Relaxed structures from a DFT study of gaseous MoCp2Me2; name: bis(cyclopentadienyl)dimethylmolybdenum

They can include metastable forms and fragments. An ion may have rearranged or come apart. Learned potentials proposed many of the starting structures.

The neutral form of MoCp2Me2 (12 C, 16 H and 1 Mo atoms, singlet), relaxed in ωB97X-D3(BJ):
29
pbc="F F F"
Mo 0.056 -0.086 -0.002
C 0.11 -2.131 -0.91
C 0.068 -1.192 -1.992
C -1.201 -0.557 -1.924
C -1.914 -1.072 -0.817
C -1.11 -2.041 -0.162
H 0.907 -2.847 -0.731
H 0.823 -1.042 -2.76
H -1.557 0.215 -2.601
H -2.907 -0.761 -0.502
H -1.397 -2.641 0.699
C 1.031 0.812 1.932
C 1.769 1.293 0.825
C 2.317 0.188 0.122
C 1.924 -0.988 0.841
C 1.103 -0.607 1.952
H 0.483 1.426 2.641
H 1.878 2.336 0.542
H 2.966 0.238 -0.75
H 2.253 -1.999 0.622
H 0.675 -1.262 2.708
C -1.607 0.902 1.096
H -1.3 1.87 1.518
H -1.976 0.267 1.921
H -2.453 1.134 0.434
C -0.195 1.867 -1.038
H -0.052 2.714 -0.352
H -1.212 1.99 -1.437
H 0.519 1.973 -1.873

The cation of MoCp2Me2 (12 C, 16 H and 1 Mo atoms, charge +1, doublet), relaxed in ωB97X-D3(BJ):
29
pbc="F F F"
Mo 0.014 -0.03 0.002
C 0.234 -1.888 -1.379
C -0.36 -0.865 -2.152
C -1.617 -0.556 -1.564
C -1.818 -1.414 -0.448
C -0.67 -2.229 -0.323
H 1.208 -2.34 -1.559
H 0.077 -0.382 -3.025
H -2.313 0.204 -1.915
H -2.689 -1.425 0.206
H -0.505 -2.986 0.443
C 0.867 0.85 1.999
C 1.763 1.202 0.956
C 2.293 0.005 0.405
C 1.734 -1.086 1.126
C 0.836 -0.566 2.098
H 0.316 1.543 2.631
H 2.021 2.212 0.647
H 3.006 -0.061 -0.417
H 1.953 -2.14 0.958
H 0.238 -1.146 2.801
C -1.63 1.106 0.889
H -1.31 2.116 1.174
H -2.008 0.59 1.786
H -2.458 1.214 0.177
C 0.182 1.778 -1.214
H 0.201 2.68 -0.589
H -0.671 1.871 -1.897
H 1.106 1.746 -1.815

The anion of MoCp2Me2 (12 C, 16 H and 1 Mo atoms, charge -1, doublet), relaxed in ωB97X-D3(BJ):
29
pbc="F F F"
Mo -0.047 0.104 0.067
C -1.688 -0.27 1.738
C -1.012 -1.49 1.437
C -1.312 -1.809 0.07
C -2.123 -0.758 -0.474
C -2.361 0.174 0.58
H -1.626 0.274 2.679
H -0.435 -2.092 2.139
H -0.98 -2.697 -0.463
H -2.539 -0.705 -1.48
H -2.903 1.114 0.486
C 1.702 -1.908 -0.872
C 1.038 -1.471 -2.014
C 1.048 -0.029 -2.027
C 1.872 0.405 -0.932
C 2.15 -0.755 -0.13
H 1.758 -2.943 -0.522
H 0.484 -2.103 -2.712
H 0.701 0.603 -2.846
H 2.26 1.411 -0.772
H 2.792 -0.776 0.752
C 0.788 1.292 1.746
H 1.688 1.846 1.414
H 0.087 2.058 2.133
H 1.095 0.661 2.605
C -0.551 2.172 -0.56
H -1.011 2.775 0.246
H -1.242 2.2 -1.428
H 0.366 2.716 -0.86
